Relaxed crystal structures

Nd3HoO6 (R-3), relaxed in r2SCAN:
{"group": "R-3", "cell": {"a": 9.954, "c": 11.581}, "sites": [["Nd", "18f", 0.0388, 0.2661, 0.2086], ["Ho", "3a", 0, 0, 0], ["Ho", "3b", 0, 0, 0.5], ["O", "18f", 0.0276, 0.1851, 0.8761], ["O", "18f", 0.028, 0.2129, 0.405]]}

Sr2NdBiO6 (P21/c), relaxed in r2SCAN:
{"group": "P2_1/c", "cell": {"a": 5.965, "b": 6.133, "c": 10.387, "beta": 124.83}, "sites": [["Sr", "4e", 0.2623, 0.0476, 0.7491], ["Nd", "2a", 0, 0, 0], ["Bi", "2d", 0.5, 0, 0.5], ["O", "4e", 0.1616, 0.0417, 0.2647], ["O", "4e", 0.2671, 0.6912, 0.0516], ["O", "4e", 0.3717, 0.2171, 0.0582]]}

Ba2NdBiO6 (C2/m), relaxed in r2SCAN:
{"group": "C2/m", "cell": {"a": 10.661, "b": 6.17, "c": 6.225, "beta": 125.25}, "sites": [["Ba", "4i", 0.2482, 0, 0.7414], ["Nd", "2a", 0, 0, 0], ["Bi", "2d", 0, 0.5, 0.5], ["O", "4i", 0.2635, 0, 0.1914], ["O", "8j", 0.0395, 0.2602, 0.3039]]}

BaCaNdBiO6 (P-1), relaxed in r2SCAN:
{"group": "P-1", "cell": {"a": 6, "b": 6.077, "c": 8.631, "alpha": 89.93, "beta": 89.76, "gamma": 90.06}, "sites": [["Ba", "2i", 0.0076, 0.5343, 0.2497], ["Ca", "2i", 0.4996, 0.0336, 0.248], ["Nd", "1a", 0, 0, 0], ["Nd", "1h", 0.5, 0.5, 0.5], ["Bi", "1b", 0, 0, 0.5], ["Bi", "1e", 0.5, 0.5, 0], ["O", "2i", 0.1097, -0.0006, 0.7356], ["O", "2i", 0.1834, 0.2881, 0.4688], ["O", "2i", 0.2091, 0.3151, 0.023], ["O", "2i", 0.2908, 0.8199, 0.4347], ["O", "2i", 0.3256, 0.7946, 0.0623], ["O", "2i", 0.4369, 0.5739, 0.7638]]}
